Relaxed surfaces of Cu2CdGeTe4 (I-42m)

Miller indices refer to the conventional cell with roughly a = 6.1 Å, c = 11.9 Å. A slab's termination, or an adsorbate's site, needn't be the most stable one. Unless it was free, the lattice is the bulk crystal's, which may come from another functional.

A (001) slab (3 Cd, 6 Cu, 3 Ge and 12 Te atoms), relaxed in r2SCAN+rVV10:
24
Lattice="6.152 0 0 0 6.152 0 0 0 32.2459" pbc="T T F"
Cu 0 3.076 8.433
Te 4.329 1.505 8.49
Te 1.823 4.647 8.49
Cd 0 0 10.093
Ge 3.076 3.076 10.185
Te 1.6 1.627 11.809
Te 4.552 4.525 11.809
Cu 3.076 0 13.124
Cu 0 3.076 13.165
Te 4.694 1.447 14.482
Te 1.458 4.705 14.482
Ge 0 0 16.123
Cd 3.076 3.076 16.123
Te 1.458 1.447 17.764
Te 4.694 4.705 17.764
Cu 3.076 0 19.122
Cu 0 3.076 19.081
Te 4.552 1.627 20.437
Te 1.6 4.525 20.437
Ge 3.076 3.076 22.061
Cd 0 0 22.153
Te 1.823 1.505 23.756
Cu 0 3.076 23.813
Te 4.329 4.647 23.756

A (001) slab (3 Cd, 6 Cu, 3 Ge and 12 Te atoms), relaxed in r2SCAN+rVV10 with the first 12 atoms held:
24
Lattice="6.152 0 0 0 6.152 0 0 0 30.605" pbc="T T F"
Ge 0 0 11.504
Cd 3.076 3.076 11.504
Te 1.451 1.451 13.145
Te 4.701 4.701 13.145
Cu 3.076 0 14.482
Cu 0 3.076 14.482
Te 4.527 1.625 15.819
Te 1.625 4.527 15.819
Cd 0 0 17.46
Ge 3.076 3.076 17.46
Te 1.625 1.625 19.101
Te 4.527 4.527 19.101
Te 2.075 2.075 7.314
Te 4.077 4.077 7.314
Cu 3.076 0 8.47
Cu 0 3.076 8.47
Te 4.734 1.418 9.863
Te 1.418 4.734 9.863
Cu 3.076 0 20.416
Cu 0 3.076 20.416
Te 4.863 1.289 21.801
Te 1.289 4.863 21.801
Cd 3.076 3.076 22.814
Ge 0 0 23.737

A (112) slab (3 Cd, 6 Cu, 3 Ge and 12 Te atoms), relaxed in r2SCAN+rVV10 with the first 8 atoms held:
24
Lattice="7.3749 0 0 0 8.7003 0 0 0 22.3734" pbc="T T F"
Te 0.918 2.298 10.703
Te 0.918 6.403 10.703
Te 4.923 0 10.783
Te 4.779 4.35 10.981
Cd 2.243 0 11.671
Cu 5.93 2.175 11.671
Ge 2.243 4.35 11.671
Cu 5.93 6.525 11.671
Te 3.533 2.045 7.147
Te 3.533 6.655 7.147
Te 0.197 4.35 7.154
Te 7.358 0 7.35
Ge 4.821 0 8.148
Cu 1.134 2.175 8.124
Cd 4.935 4.35 8.093
Cu 1.134 6.525 8.124
Te 5.738 1.913 14.237
Te 5.738 6.787 14.237
Te 2.295 4.35 14.364
Te 1.979 0 14.538
Cd 6.904 4.35 14.517
Cu 3.292 2.086 14.599
Cu 3.292 6.615 14.599
Ge 6.928 0 15.759

A (112) slab (3 Cd, 6 Cu, 3 Ge and 12 Te atoms), relaxed in r2SCAN+rVV10 with the first 8 atoms held:
24
Lattice="7.3749 0 0 0 8.7003 0 0 0 22.3734" pbc="T T F"
Te 0.918 2.298 10.703
Te 0.918 6.403 10.703
Te 4.923 0 10.783
Te 4.779 4.35 10.981
Cd 2.243 0 11.671
Cu 5.93 2.175 11.671
Ge 2.243 4.35 11.671
Cu 5.93 6.525 11.671
Te 3.54 2.037 7.146
Te 3.54 6.663 7.146
Te 0.209 4.35 7.24
Te 7.362 0 7.368
Ge 4.844 0 8.144
Cu 1.157 2.164 8.138
Cd 4.918 4.35 8.086
Cu 1.157 6.536 8.138
Te 5.728 1.914 14.234
Te 5.728 6.786 14.234
Te 2.288 4.35 14.352
Te 1.971 0 14.535
Cd 6.898 4.35 14.512
Cu 3.284 2.086 14.59
Cu 3.284 6.615 14.59
Ge 6.924 0 15.743

A (110) slab (3 Cd, 6 Cu, 3 Ge and 12 Te atoms), relaxed in r2SCAN+rVV10 with the first 8 atoms held:
24
Lattice="7.3749 0 0 -2.243 7.0255 0 0 0 25.3779" pbc="T T F"
Ge 0 0 11.54
Te -0.114 2.625 11.54
Cd 2.566 3.513 11.54
Te 2.596 6.336 11.54
Te -0.918 6.058 13.593
Cu 3.687 0 13.715
Cu -1.121 3.513 13.715
Te 3.891 2.545 13.838
Ge 2.593 3.493 6.95
Te -0.035 2.987 7.098
Te 2.276 6.151 7.098
Cd 6.907 0.342 7.743
Te 3.806 2.607 9.202
Cu 3.71 0.051 9.346
Cu 6.212 3.476 9.346
Te -0.914 6.055 9.479
Te 0.063 2.697 15.825
Te 2.582 6.145 15.825
Ge 2.571 3.509 15.923
Cd -2.011 6.856 16.147
Cu 3.313 0.201 17.501
Cu 5.948 3.808 17.501
Te 3.794 2.616 18.012
Te -0.836 5.998 18.48

A (102) slab (5 Cd, 10 Cu, 5 Ge and 20 Te atoms), relaxed in r2SCAN+rVV10:
40
Lattice="6.152 0 0 0 17.1246 0 0 0 23.2768" pbc="T T F"
Te 1.307 4.334 6.966
Te 1.704 8.355 7.118
Te 1.566 12.641 7.293
Te 1.438 16.763 7.309
Cd 2.591 2.148 7.93
Cu 2.655 6.193 7.926
Ge 2.765 10.519 7.944
Cu 2.73 14.729 8.03
Cu 0.346 3.991 9.297
Te 4.646 5.854 9.425
Te 4.811 14.574 9.371
Cd 0.097 8.146 9.477
Cu 0.215 12.533 9.482
Ge 0.027 16.819 9.478
Te 4.873 1.972 9.587
Te 4.675 10.573 9.642
Cu 3.212 1.847 11.515
Te 1.718 3.925 11.48
Ge 3.235 6.074 11.638
Te 1.566 12.287 11.643
Cd 3.128 14.636 11.638
Te 1.566 16.986 11.633
Te 1.718 8.223 11.797
Cu 3.212 10.301 11.761
Te 4.675 1.575 13.634
Te 4.873 10.176 13.69
Cd 0.097 4.002 13.799
Ge 0.027 12.453 13.799
Cu 0.215 16.74 13.795
Te 4.646 6.294 13.852
Te 4.811 14.698 13.906
Cu 0.346 8.157 13.98
Cu 2.73 14.543 15.247
Ge 2.765 1.629 15.333
Cd 2.591 10 15.347
Cu 2.655 5.955 15.351
Te 1.438 12.51 15.968
Te 1.566 16.631 15.984
Te 1.704 3.793 16.159
Te 1.307 7.814 16.311
